Relaxed structures: amorphous As20Se50S30

A learned potential made each cell by melting and quenching, and DFT then relaxed it at 0 K.

A cell of the glass, with its volume free (20 As, 30 S and 50 Se atoms), relaxed in r2SCAN+rVV10:
100
Lattice="14.2423 0 0 0 14.2423 0 0 0 14.2423" pbc="T T T"
S 2.568 1.317 0.072
Se 2.702 13.35 0.054
As 10.966 0.885 0.372
As 10.323 8.992 0.659
As 0.381 12.686 0.787
As 5.73 4.608 0.966
Se 7.529 13.249 0.954
Se 5.896 10.288 1.197
Se 5.6 2.232 1.42
Se 8.637 7.664 1.702
S 3.444 1.849 1.826
Se 0.983 10.527 1.756
S 11.829 12.362 1.917
S 11.953 7.973 1.996
S 3.743 7.245 2.111
Se 3.678 5.045 2.155
S 7.458 11.425 2.227
Se 11.649 1.693 2.509
S 0.543 13.946 2.622
Se 10.813 4.842 3.074
Se 0.522 5.356 3.337
As 10.359 7.22 3.38
As 12.615 13.801 3.388
Se 5.282 7.877 3.568
As 10.671 10.709 3.633
Se 3.418 12.069 3.574
Se 8.631 2.153 3.981
S 7.57 5.355 4.109
S 0.757 3.407 4.475
Se 9.727 12.769 4.461
Se 12.967 10.684 4.561
Se 5.506 13.054 4.685
S 0.692 6.895 4.835
As 9.429 4.308 4.933
Se 6.614 10.801 5.095
Se 6.729 2.145 5.322
S 2.536 3.583 5.449
Se 2.129 11.935 5.428
Se 6.148 4.701 5.606
Se 4.422 7.128 5.631
S 12.97 7.178 5.558
Se 9.55 9.487 5.62
S 1.274 14.025 5.596
Se 11.377 1.635 6.319
Se 13.059 9.2 6.379
As 9.183 11.647 6.55
S 4.907 13.622 6.58
Se 3.855 9.163 6.722
S 5.787 10.23 6.996
Se 9.432 0.704 7.384
Se 7.817 2.311 7.534
As 1.703 3.92 7.545
Se 1.921 0.344 7.618
Se 11.419 11.945 7.588
S 10.481 7.095 7.89
Se 12.805 1.98 8.113
Se 2.028 6.285 8.157
As 13.983 14.123 8.523
S 3.588 3.376 8.659
Se 8.723 6.017 8.682
Se 3.502 11.122 9.345
S 12.7 5.144 9.389
S 11.886 7.024 9.373
Se 7.146 13.48 9.439
S 10.745 12.813 9.507
Se 7.61 11.202 9.949
As 3.189 5.22 10.002
S 10.376 2.669 10.332
S 13.422 11.017 10.271
S 6.196 6.623 10.427
Se 0.812 9.549 10.368
As 8.265 7.489 10.537
As 9.997 10.986 10.584
Se 3.883 0.335 10.678
Se 0.443 0.781 10.658
As 4.796 9.831 10.892
S 8.574 3.254 11.039
S 6.034 0.167 11.091
Se 11.966 4.038 11.147
As 2.805 12.466 11.332
Se 1.487 4.077 11.362
S 14.196 7.779 11.379
Se 3.384 7.918 11.812
As 12.705 14.188 11.773
Se 13.421 11.87 12.369
Se 9.179 6.356 12.491
S 4.431 11.415 12.489
As 5.48 6.913 12.563
Se 10.049 12.011 12.78
Se 4.964 4.579 12.901
S 10.686 7.907 12.862
Se 8.251 2.155 12.984
As 7.66 12.241 12.955
Se 1.734 5.11 13.465
As 13.941 8.376 13.541
Se 7.246 9.882 13.558
S 13.077 1.102 13.674
Se 13.906 5.999 14.124
S 9.902 2.891 14.237
Se 1.859 9.303 14.158

A cell of the glass, with its volume free (20 As, 30 S and 50 Se atoms), relaxed in r2SCAN+rVV10:
100
Lattice="14.2564 0 0 0 14.2564 0 0 0 14.2564" pbc="T T T"
S 5.046 7.25 0.041
Se 9.402 9.394 -0.001
Se 8.278 1.689 0.213
Se 0.649 12.17 0.248
Se 12.729 4.556 0.302
As 9.905 3.449 0.716
S 5.1 3.676 0.852
S 2.106 5.745 0.909
Se 8.625 7.671 1.366
Se 1.754 9.32 1.505
S 3.638 0.824 1.889
S 0.554 2.034 1.861
Se 6.054 12.373 2.03
Se 13.35 7.539 2.087
Se 2.821 7.317 2.278
Se 10.114 11.879 2.302
Se 0.243 14.233 2.655
Se 10.914 2.573 2.777
As 2.593 2.658 2.763
As 12.754 4.127 2.779
S 5.39 4.126 2.855
Se 11.729 6.312 3.249
S 6.63 14.049 3.334
S 7.212 3.347 3.373
As 2.574 13.933 3.505
Se 13.716 11.392 3.645
As 8.558 5.221 3.671
As 1.586 10.219 3.795
As 10.432 10.139 3.935
Se 8.074 9.657 4.123
As 10.21 13.442 4.16
Se 4.584 8.823 4.447
S 2.446 1.553 4.748
Se 4.871 11.132 4.928
S 1.713 4.968 5.009
S 7.09 6.217 5.049
Se 7.915 13.307 4.966
Se 0.79 8.377 5.117
S 3.497 5.889 5.253
Se 10.097 4.224 5.379
S 10.709 11.747 5.591
Se 8.388 7.866 5.693
Se 13.231 0.058 6.001
As 13.722 11.929 6.024
As 2.974 8.032 6.114
Se 1.884 12.14 6.367
Se 5.583 2.044 6.537
Se 13.393 3.827 6.739
As 1.496 3.978 7.094
S 5.1 11.267 7.073
Se 11.805 6.741 7.223
Se 11.048 8.966 7.231
S 10.007 5.406 7.259
As 7.276 10.684 7.543
Se 4.594 0.284 7.667
As 7.661 2.668 7.707
S 10.955 1.694 8.121
S 1.635 5.938 8.297
As 12.441 14.219 8.283
Se 6.576 8.511 8.474
S 3.686 6.016 8.613
S 2.833 1.171 8.685
Se 1.301 12.392 8.661
Se 7.015 4.706 8.808
As 12.514 3.121 8.953
S 0.563 10.414 9.238
S 7.064 12.057 9.305
S 13.854 1.376 9.439
Se 11.597 9.77 9.393
S 7.46 1.268 9.5
Se 2.338 9.088 9.574
As 5.234 3.613 10.078
Se 9.118 12.286 10.058
As 3.967 10.698 10.323
S 4.17 5.601 10.555
Se 5.732 9.07 10.572
Se 9.686 10.091 10.699
As 2.667 0.296 10.831
As 8.31 2.714 11.05
Se 0.679 4.523 11.124
S 13.162 5.743 11.386
Se 4.918 13.935 11.445
Se 12.778 13.169 11.697
S 6.356 3.351 12.048
S 12.64 11.023 12.239
Se 2.993 2.241 12.294
Se 13.866 7.634 12.432
S 8.918 0.994 12.492
Se 0.577 10.846 12.57
Se 3.883 10.626 12.757
S 6.545 6.96 12.928
Se 0.956 3.07 13.072
Se 3.672 12.959 13.207
Se 7.341 10.404 13.539
S 11.648 2.846 13.696
Se 13.409 13.986 13.783
As 3.963 5.298 13.91
Se 8.18 5.964 14.041
Se 12.435 8.144 14.189
Se 7.321 12.593 14.243

A cell of the glass, with its volume free (20 As, 30 S and 50 Se atoms), relaxed in r2SCAN+rVV10:
100
Lattice="14.1941 0 0 0 14.1941 0 0 0 14.1941" pbc="T T T"
Se 9.631 9.843 0.133
Se 11.007 2.5 0.223
S 5.39 14.056 0.152
S 6.161 8.093 0.428
As 8.025 11.594 0.622
Se 1.935 0.963 0.756
Se 12.974 11.497 0.835
Se 1.588 8.209 0.967
Se 12.004 13.649 0.976
As 5.818 1.889 1.104
S 11.187 5.928 1.558
As 3.647 13.646 1.609
Se 11.342 10.024 1.721
As 10.002 3.989 1.84
Se 5.803 5.403 2.033
Se 7.908 1.595 2.308
As 4.937 7.669 2.277
S 9.104 12.373 2.418
Se 9.673 7.172 2.561
Se 5.599 10.925 2.818
S 4.381 0.797 3.167
As 12.91 2.019 3.156
S 12.068 14.104 3.163
S 0.143 5.958 3.318
As 7.512 13.656 3.391
Se 2.19 10.194 3.578
Se 6.404 8.938 3.79
Se 10.996 3.246 3.943
S 5.369 4.304 3.915
Se 2.081 5.127 3.856
Se 1.83 1.469 4.4
As 3.947 11.807 4.38
S 13.094 10.429 4.452
S 7.199 4.134 4.862
Se 9.88 6.622 4.882
S 11.314 11.431 4.916
Se 3.17 6.942 5.106
S 1.814 8.72 5.111
As 7.527 6.358 5.189
Se 13.421 6.705 5.207
As 0.023 12.29 5.211
Se 9.023 14.11 5.252
Se 13.814 1.967 5.39
S 2.719 0.436 6.105
S 4.789 10.82 6.188
Se 12.241 12.54 6.633
Se 4.395 1.77 6.687
As 13.007 4.911 6.768
S 10.684 9.237 6.889
S 1.361 11.411 6.888
S 7.736 13.319 6.867
Se 7.878 11.14 7.036
S 1.006 4.492 7.316
S 5.891 8.219 7.417
As 9.309 3.519 7.511
As 1.823 6.528 7.503
Se 7.588 6.783 7.577
Se 10.72 1.581 7.742
Se 4.596 12.428 7.752
Se 10.605 7.389 8.138
Se 9.929 10.829 8.225
Se 12.889 6.744 8.387
S 0.507 11.887 8.664
Se 3.616 5.686 8.77
Se 7.325 3.078 8.874
S 3.123 9.186 8.976
Se 13.199 10.275 8.974
As 4.129 2.105 9.063
S 10.187 4.635 9.256
As 4.824 7.733 9.35
Se 1.92 1.32 9.477
As 3.982 11.179 9.744
S 12.253 13.982 10.007
As 10.996 1.68 10.145
Se 5.067 0.112 10.241
S 6.098 10.505 10.264
Se 12.739 3.384 10.404
As 8.447 4.14 10.727
Se 13.997 9.064 10.959
Se 7.862 6.54 11.084
As 3.102 0.684 11.562
Se 9.611 12.114 11.562
S 11.643 6.803 11.78
Se 5.896 3.07 11.941
Se 11.854 12.884 11.868
Se 13.846 2.276 12.145
Se 2.305 12.699 12.095
S 2.732 4.571 12.153
Se 4.863 5.236 12.187
S 12.237 8.831 12.192
Se 5.87 10.55 12.451
Se 9.68 6.467 12.654
As 4.662 8.498 12.953
S 8.47 13.153 13.077
S 7.273 2.608 13.562
Se 0.733 13.59 13.688
Se 0.564 6.624 13.794
Se 2.825 9.762 13.876
S 1.901 4.842 13.989
Se 13.216 3.421 14.07

A cell of the glass, with its volume free (20 As, 30 S and 50 Se atoms), relaxed in r2SCAN+rVV10:
100
Lattice="14.2628 0 0 0 14.2628 0 0 0 14.2628" pbc="T T T"
As 5.495 0.278 0.327
As 11.738 3.463 0.334
As 13.482 9.995 0.682
Se 6.575 5.802 0.768
S 10.508 8.055 1.208
Se 0.181 0.739 1.426
Se 8.298 12.801 1.626
Se 1.111 9.254 2.006
Se 5.03 7.152 2.051
Se 11.472 9.869 2.096
Se 2.116 1.718 2.279
Se 7.545 4.376 2.337
Se 2.061 5.393 2.361
S 6.165 2.637 2.488
S 2.842 11.955 2.539
As 13.926 5.607 2.691
Se 9.448 6.977 2.768
Se 10.479 1.348 3.136
Se 10.017 13.325 3.127
Se 7.175 9.728 3.157
Se 13.511 12.167 3.28
S 13.426 3.528 3.476
S 6.049 7.851 3.82
As 1.252 10.898 3.782
Se 3.774 13.526 3.761
S 4.766 3.187 3.903
S 10.911 5.695 3.855
As 2.281 7.096 4.075
As 1.14 2.813 4.268
S 8.785 9.69 4.619
Se 14.257 6.791 4.775
Se 5.579 12.429 4.939
S 14.201 1.002 4.982
As 9.12 2.307 4.956
S 12.603 12.049 5.321
S 5.007 1.956 5.519
S 3.4 5.789 5.576
Se 12.208 9.954 5.805
Se 11.03 6.584 5.873
Se 8.565 0.144 6
Se 3.962 9.279 5.987
S 10.816 2.989 6.264
Se 1.371 14.222 6.293
Se 8.453 11.069 6.377
S 6.261 2.77 6.93
S 14.019 9.309 6.934
S 5.245 13.301 6.946
As 9.765 4.848 7.049
Se 14.237 3.766 7.129
As 3.884 7.223 7.262
S 6.077 6.552 7.391
Se 3.014 10.628 7.669
S 8.813 0.542 8.135
Se 7.642 9.831 8.147
As 10.998 14.149 8.073
Se 0.118 0.206 8.292
As 4.701 3.637 8.35
Se 1.045 5.489 8.272
Se 5 11.652 8.397
As 1.147 2.342 8.676
Se 9.607 8.582 8.821
S 10.963 11.941 8.79
Se 11.181 5.259 8.929
S 5.919 5.426 9.074
Se 13.626 9.136 9.076
Se 0.219 11.265 9.875
Se 5.037 0.481 9.97
S 10.626 3.386 10.064
S 11.572 0.499 10.207
S 5.24 2.633 10.345
Se 8.556 7.219 10.359
Se 2.81 14.211 10.426
Se 13.945 2.958 10.537
S 8.758 3.348 10.649
As 0.304 5.247 10.616
Se 4.928 8.798 10.596
As 11.156 12.646 10.902
As 2.595 8.549 11.14
Se 2.606 5.079 11.35
S 13.256 11.847 11.557
Se 12.612 8.19 11.876
Se 10.812 9.624 12.248
S 2.541 10.344 12.522
As 7.958 13.923 12.533
As 9.004 8.08 12.616
Se 8.722 4.456 12.769
As 5.695 8.471 12.837
Se 2.672 13.809 12.793
Se 10.92 5.06 12.935
Se 2.725 6.849 12.875
Se 7.553 10 12.903
Se 5.883 12.747 13.033
S 3.678 1.313 13.538
Se 12.027 1.324 13.463
As 0.133 1.915 13.586
S 7.265 1.447 13.741
Se 13.549 7.784 14.02
S 9.379 12.834 13.952
Se 3.931 9.673 14.101
S 13.871 4.108 14.161

A cell of the glass, with its volume free (20 As, 30 S and 50 Se atoms), relaxed in r2SCAN+rVV10:
100
Lattice="14.2172 0 0 0 14.2172 0 0 0 14.2172" pbc="T T T"
As 7.437 9.223 0.183
As 14.07 8.86 0.279
S 7.34 14.013 0.333
S 4.216 9.217 0.453
S 10.959 4.627 0.682
Se 5.37 3.641 0.813
As 10.703 9.546 0.868
S 0.793 10.791 1.068
Se 9.21 0.252 1.406
Se 12.952 2.262 1.657
S 1.334 14.13 1.722
As 13.306 14.051 1.725
S 9.618 5.461 1.963
Se 4.238 12.373 2.401
Se 13.081 8.384 2.475
S 7.552 9.501 2.463
Se 11.364 11.263 2.491
As 4.325 9.031 2.786
Se 6.527 3.102 2.871
S 1.815 3.918 2.937
Se 2.169 8.004 2.926
Se 9.523 12.643 2.889
Se 5.135 6.777 2.978
As 4.513 1.802 3.131
As 7.452 7.344 3.177
As 0.674 9.91 3.166
S 10.756 6.209 3.53
Se 14.078 2.94 3.583
Se 6.119 13.223 3.629
As 1.708 13.961 3.95
S 2.827 11.896 3.983
S 3.25 3.365 4.244
Se 10.579 2.158 4.41
S 13.946 13.195 4.773
S 5.129 0.507 4.883
As 9.832 5.257 5.412
As 9.749 8.755 5.381
S 8.893 1.044 5.458
Se 7.448 7.987 5.491
Se 7.796 11.685 5.845
Se 11.458 3.564 6.033
Se 0.546 8.466 6.349
S 4.063 9.621 6.448
Se 7.794 2.621 6.458
Se 2.489 5.522 6.644
S 13.126 9.916 6.56
S 1.571 2.016 6.817
Se 10.766 7.014 6.796
Se 0.627 12.944 6.785
Se 4.83 5.339 6.871
Se 9.612 10.566 7.008
S 7.189 13.051 7.43
S 0.294 0.727 7.695
Se 3.624 1.695 7.747
Se 2.216 9.358 7.746
As 5.094 12.395 8.047
Se 5.354 9.969 8.177
Se 10.613 13.633 8.206
As 5.148 3.458 8.366
Se 12.42 9.428 8.627
S 1.794 6.053 8.651
Se 8.092 2.061 8.803
S 7.503 6.269 8.876
Se 10.354 1.601 9.049
S 13.825 3.38 9.163
As 8.627 8.171 9.263
Se 1.572 4.158 9.77
As 5.428 6.734 9.776
Se 12.857 11.308 9.963
Se 10.728 12.255 10.127
Se 5.189 13.241 10.336
Se 4.78 4.513 10.536
Se 10.556 7.423 10.567
Se 12.387 4.009 10.716
Se 1.663 0.206 10.904
Se 7.14 9.133 10.997
S 7.167 12.577 11.118
Se 2.934 11.105 11.246
Se 9.235 4.456 11.527
Se 2.504 7.436 11.571
Se 1.249 9.445 11.639
S 7.04 1.782 11.801
S 6.234 7.306 11.813
As 3.281 1.751 11.852
As 8.201 14.155 12.419
S 12.975 3.018 12.572
As 9.555 6.613 12.572
As 2.075 12.88 12.709
Se 11.597 1.303 13.047
As 8.292 3.069 13.239
Se 4.003 0.03 13.406
S 1.256 4.738 13.513
S 12.262 9.791 13.46
Se 12.888 13.643 13.55
Se 11.716 6.318 13.681
Se 2.783 6.375 13.65
Se 2.275 2.815 13.839
S 6.821 4.702 13.839
Se 9.121 10.821 13.772
S 5.629 10.559 14.084
